Relaxed structures: Cmc21 BaMgF4(010) on Pnma LaYO3(100)

2 cells of BaMgF4(010) on 1 of LaYO3(100), with [001] along [001]; the film is strained by +3.3% and +1.8% in the plane and −1.7% along its normal. The learned potential PET-MAD placed the film on the substrate, for up to three pairs of terminations. DFT then relaxed up to 6 Å on each side of the interface, with the rest of the substrate held and the rest of the film rigid, and the same atoms of each slab alone.

The interface (12 Ba, 48 F, 12 La, 12 Mg, 36 O and 12 Y atoms), relaxed in r2SCAN+rVV10:
132
Lattice="5.8676 0 0 0 8.4871 0 0 0 51.2" pbc="T T F"
O 5.118 0.135 6.572
O 5.119 4.106 6.574
O 2.282 2.12 7.039
La 5.817 6.365 7.223
Y 3.102 0.098 7.433
Y 3.101 4.144 7.434
La 0.062 2.122 7.526
O 3.574 6.364 7.644
O 1.266 4.877 8.596
O 1.265 7.856 8.593
O 4.008 0.545 9.305
O 4.009 3.692 9.305
O 0.772 2.121 9.983
La 2.799 6.365 10.069
Y 0.029 0.01 10.387
Y 0.031 4.232 10.388
La 3.021 2.121 10.748
O 5.147 6.366 10.688
O 1.808 4.83 11.591
O 1.808 7.901 11.591
O 4.741 0.587 12.272
O 4.741 3.657 12.272
O 2.17 2.122 13.087
La 0.093 6.365 13.148
Y 2.934 0 13.45
Y 2.934 4.244 13.45
La 5.774 2.122 13.753
O 3.697 6.365 13.814
O 1.126 4.83 14.629
O 1.126 7.901 14.629
O 4.06 0.587 15.31
O 4.06 3.657 15.31
O 0.764 2.122 16.124
La 2.841 6.365 16.186
Y 0 0 16.488
Y 0 4.244 16.488
La 3.027 2.122 16.79
O 5.104 6.365 16.852
O 1.808 4.83 17.666
O 1.808 7.901 17.666
O 4.741 0.587 18.347
O 4.741 3.657 18.347
La 0.074 6.365 19.229
O 2.223 2.122 19.252
Y 2.959 4.262 19.533
Y 2.96 8.469 19.533
La 5.766 2.121 19.835
O 3.678 6.365 19.924
O 1.088 4.751 20.646
O 1.087 7.98 20.643
O 4.162 0.581 21.36
O 4.159 3.668 21.364
O 0.625 2.122 22.214
La 3.005 6.361 22.431
Y 0.128 4.315 22.492
Y 0.128 8.415 22.49
La 2.886 2.121 22.666
O 5.247 6.365 22.678
O 2.122 4.394 23.459
O 2.124 8.334 23.456
F 3.889 2.122 24.946
F 3.735 6.362 25.082
F 0.83 2.119 25.422
F 0.786 6.364 25.506
Ba 2.254 4.284 25.987
Ba 2.256 8.442 25.985
Mg 5.098 2.12 26.503
Mg 5.053 6.363 26.515
F 5.047 0.012 26.655
F 5.049 4.226 26.657
F 3.355 2.12 27.527
F 3.366 6.362 27.599
F 0.397 2.118 28.106
F 0.375 6.363 28.131
F 2.093 0 28.974
F 2.092 4.238 28.974
Mg 2.153 2.119 29.077
Mg 2.143 6.363 29.097
Ba 5.273 4.242 29.881
Ba 5.274 8.483 29.882
F 3.693 2.118 30.24
F 3.693 6.361 30.24
F 0.957 2.121 30.623
F 0.957 6.364 30.623
F 3.893 4.239 32.098
F 3.893 8.483 32.098
F 0.761 4.239 32.482
F 0.761 8.483 32.482
Ba 2.347 2.118 32.825
Ba 2.347 6.362 32.825
Mg 5.079 4.239 33.633
Mg 5.079 8.483 33.633
F 5.029 2.118 33.777
F 5.029 6.362 33.777
F 3.301 -0.001 34.544
F 3.301 4.243 34.544
F 0.366 4.241 35.18
F 0.366 8.485 35.18
F 2.095 2.12 35.943
F 2.095 6.364 35.943
Mg 2.144 4.242 36.089
Mg 2.144 8.486 36.089
Ba 5.28 2.121 36.897
Ba 5.28 6.364 36.897
F 3.693 4.24 37.242
F 3.693 8.483 37.242
F 0.957 4.242 37.625
F 0.957 8.486 37.625
F 3.893 2.117 39.1
F 3.893 6.361 39.1
F 0.761 2.117 39.484
F 0.761 6.361 39.484
Ba 2.347 4.24 39.828
Ba 2.347 8.484 39.828
Mg 5.081 2.117 40.643
Mg 5.081 6.36 40.643
F 5.032 4.238 40.808
F 5.032 8.482 40.808
F 3.307 2.118 41.575
F 3.307 6.362 41.575
F 0.428 2.116 42.153
F 0.428 6.359 42.153
F 2.131 4.24 43.022
F 2.131 8.483 43.022
Mg 2.196 2.118 43.212
Mg 2.196 6.362 43.212
Ba 5.33 4.242 43.777
Ba 5.33 8.485 43.777
F 3.847 2.119 44.204
F 3.847 6.363 44.204
F 0.893 2.119 44.64
F 0.893 6.363 44.64

The strained slab of Cmc21 BaMgF4(010) alone (12 Ba, 48 F and 12 Mg atoms), relaxed in r2SCAN+rVV10:
72
Lattice="5.8676 0 0 0 8.4871 0 0 0 33.6" pbc="T T F"
F 3.848 2.123 7.021
F 3.848 6.366 7.021
F 0.936 2.121 7.452
F 0.936 6.365 7.452
Ba 2.418 0 7.885
Ba 2.418 4.243 7.885
Mg 5.154 2.12 8.446
Mg 5.154 6.364 8.446
F 5.09 4.242 8.639
F 5.09 8.486 8.639
F 3.391 2.118 9.511
F 3.391 6.362 9.511
F 0.402 2.12 10.081
F 0.402 6.364 10.081
F 2.125 4.241 10.848
F 2.125 8.485 10.848
Mg 2.173 2.119 11.021
Mg 2.173 6.362 11.021
Ba 5.301 4.241 11.813
Ba 5.301 8.485 11.813
F 3.72 2.119 12.179
F 3.72 6.362 12.179
F 0.985 2.122 12.562
F 0.985 6.365 12.562
F 3.92 4.24 14.036
F 3.92 8.484 14.036
F 0.788 4.24 14.421
F 0.788 8.483 14.421
Ba 2.374 2.119 14.764
Ba 2.374 6.363 14.764
Mg 5.106 4.24 15.572
Mg 5.106 8.484 15.572
F 5.056 2.119 15.716
F 5.056 6.363 15.716
F 3.328 0 16.482
F 3.328 4.244 16.482
F 0.394 4.242 17.118
F 0.394 8.486 17.118
F 2.122 2.121 17.882
F 2.122 6.364 17.882
Mg 2.171 0 18.028
Mg 2.171 4.243 18.028
Ba 5.308 2.121 18.835
Ba 5.308 6.365 18.835
F 3.72 4.24 19.181
F 3.72 8.484 19.181
F 0.985 0 19.564
F 0.985 4.243 19.564
F 3.92 2.118 21.038
F 3.92 6.362 21.038
F 0.788 2.118 21.423
F 0.788 6.362 21.423
Ba 2.374 4.241 21.766
Ba 2.374 8.484 21.766
Mg 5.108 2.117 22.582
Mg 5.108 6.361 22.582
F 5.06 4.239 22.747
F 5.06 8.483 22.747
F 3.335 2.119 23.513
F 3.335 6.362 23.513
F 0.455 2.117 24.091
F 0.455 6.36 24.091
F 2.158 4.24 24.961
F 2.158 8.484 24.961
Mg 2.223 2.119 25.15
Mg 2.223 6.363 25.15
Ba 5.357 4.243 25.716
Ba 5.357 8.486 25.716
F 3.874 2.12 26.142
F 3.874 6.364 26.142
F 0.92 2.12 26.579
F 0.92 6.364 26.579
